Ba2AsH (P4/nmm)

This crystal was derived from Ba2SbH (P4/nmm; itself a constructed crystal) by replacing Sb by As.

Structure relaxed by HSE06 in the program VASP. Also run on that structure: G0W0@HSE06 (VASP). Relaxed separately: r2SCAN (VASP) and the machine-learned potential PET-OMat-S.

Computing times, on virtual CPUs of a shared Intel Xeon server
Method | k-points | One run
HSE06 (VASP) | 3×3×2 | not given
r2SCAN (VASP) | 6×6×3 | not given
TASK (GPAW) | 6×6×3 | 3 min on 2 CPUs
r2SCANh (VASP) | 3×3×2 | not given
G0W0@HSE06 (VASP) | 3×3×2 | not given
evGW0@r2SCAN (VASP) | 2×2×1 | not given
PET-OMat-S | n/a | under 1 s on 1 CPU
One run is the wall time to compute the 8-atom cell from scratch, at fixed geometry with those k-points, plus any analysis of its bands, orbitals and charges, which differs between methods. Semilocal runs correct the energies, forces and stresses of HSE06 (VASP) and r2SCANh (VASP) for a coarse k-mesh, and a single run's time leaves them out.

The G0W0@HSE06 gap is rough, as its basis and k-mesh aren't fully converged. The HSE06 k-mesh is coarse, which can put its gap about 0.1 eV off.

Tetragonal, P4/nmm (No. 129, origin choice 1), with a = 4.977 Å, c = 9.250 Å
H 2c (1/2, 0, 0.089)
As 2c (0, 1/2, 0.270)
Ba 2a (0, 0, 0), 2c (1/2, 0, 0.365)

Property | Method and value
Band gap (eV) | HSE06 gives 1.31, G0W0@HSE06 gives 1.59, r2SCAN gives 1.01
Formation energy (eV/atom) | HSE06 gives −1.006, r2SCAN gives −1.078, PET-OMat-S gives −0.843
Volume per atom (Å³) | HSE06 gives 28.65, r2SCAN gives 28.80, PET-OMat-S gives 29.62
Bulk modulus (GPa) | HSE06 gives 35, r2SCAN gives 35
Harmonic-mean electron mass (m_e) | r2SCAN gives 0.297
Harmonic-mean hole mass (m_e) | r2SCAN gives 0.45

In HSE06 the gap is direct; the valence edge is mainly As p; the conduction edge is mainly Ba d. The self-consistent evGW0@r2SCAN in the program VASP gives a band gap of 1.36 eV. Local-orbital LDA in the program PySCF disagrees on the band gap, giving 0.47 eV. PBEsol in the program VASP disagrees on the band gap, giving 0.57 eV.

At 0 K, PBEsol in the program VASP finds no imaginary vibration at the zone centre, though PET-OMat-S finds it unstable against strain.